Relaxed crystal structures

Sr3Cu2O4Br2 (I4/mmm), relaxed in vdW-DF-cx:
{"group": "I4/mmm", "cell": {"a": 3.941, "c": 24.071}, "sites": [["Sr", "2a", 0, 0, 0], ["Sr", "4e", 0, 0, 0.1399], ["Cu", "4e", 0, 0, 0.4306], ["O", "8g", 0, 0.5, 0.0711], ["Br", "4e", 0, 0, 0.3019]]}

Sr2CuO3 (Immm), relaxed in vdW-DF-cx:
{"group": "Immm", "cell": {"a": 3.485, "b": 3.927, "c": 12.548}, "sites": [["Sr", "4i", 0, 0, 0.3532], ["Cu", "2a", 0, 0, 0], ["O", "4i", 0, 0, 0.1549], ["O", "2d", 0, 0.5, 0]]}

SrCuO2 (Cmcm), relaxed in vdW-DF-cx:
{"group": "Cmcm", "cell": {"a": 3.559, "b": 16.166, "c": 3.926}, "sites": [["Sr", "4c", 0, 0.3324, 0.25], ["Cu", "4c", 0, 0.0625, 0.25], ["O", "4c", 0, 0.1799, 0.25], ["O", "4c", 0, 0.9454, 0.25]]}

SrCu2O3 (Cmmm), relaxed in vdW-DF-cx:
{"group": "Cmmm", "cell": {"a": 3.942, "b": 11.483, "c": 3.467}, "sites": [["Sr", "2c", 0.5, 0, 0.5], ["Cu", "4i", 0, 0.1652, 0], ["O", "2a", 0, 0, 0], ["O", "4i", 0, 0.3298, 0]]}

SrCaCu2O4 (Amm2), relaxed in vdW-DF-cx:
{"group": "Amm2", "cell": {"a": 3.896, "b": 3.424, "c": 15.919}, "sites": [["Sr", "2a", 0, 0, 0.331], ["Ca", "2b", 0.5, 0, 0.6696], ["Cu", "2a", 0, 0, 0.0639], ["Cu", "2b", 0.5, 0, 0.94], ["O", "2a", 0, 0, 0.181], ["O", "2a", 0, 0, 0.9457], ["O", "2b", 0.5, 0, 0.8183], ["O", "2b", 0.5, 0, 0.0609]]}

Sr2Cu3O5 (Cmmm), relaxed in vdW-DF-cx:
{"group": "Cmmm", "cell": {"a": 3.907, "b": 19.429, "c": 3.435}, "sites": [["Sr", "4j", 0.5, 0.101, 0.5], ["Cu", "2a", 0, 0, 0], ["Cu", "4i", 0, 0.1991, 0], ["O", "2b", 0.5, 0, 0], ["O", "4i", 0, 0.1017, 0], ["O", "4i", 0, 0.2969, 0]]}

Sr2Cu3O5 (Immm), relaxed in vdW-DF-cx:
{"group": "Immm", "cell": {"a": 3.547, "b": 3.916, "c": 20.012}, "sites": [["Sr", "4j", 0.5, 0, 0.1836], ["Cu", "2a", 0, 0, 0], ["Cu", "4j", 0, 0.5, 0.0971], ["O", "2d", 0, 0.5, 0], ["O", "4i", 0, 0, 0.0931], ["O", "4j", 0, 0.5, 0.1928]]}

SrCaCu2O4 (I4/mmm), relaxed in vdW-DF-cx:
{"group": "I4/mmm", "cell": {"a": 5.484, "c": 6.569}, "sites": [["Sr", "2a", 0, 0, 0], ["Ca", "2b", 0, 0, 0.5], ["Cu", "4d", 0, 0.5, 0.25], ["O", "8f", 0.25, 0.25, 0.25]]}

SrCaCu2O4 (P4/mmm), relaxed in vdW-DF-cx:
{"group": "P4/mmm", "cell": {"a": 3.871, "c": 6.557}, "sites": [["Sr", "1a", 0, 0, 0], ["Ca", "1b", 0, 0, 0.5], ["Cu", "2h", 0.5, 0.5, 0.2695], ["O", "4i", 0, 0.5, 0.264]]}
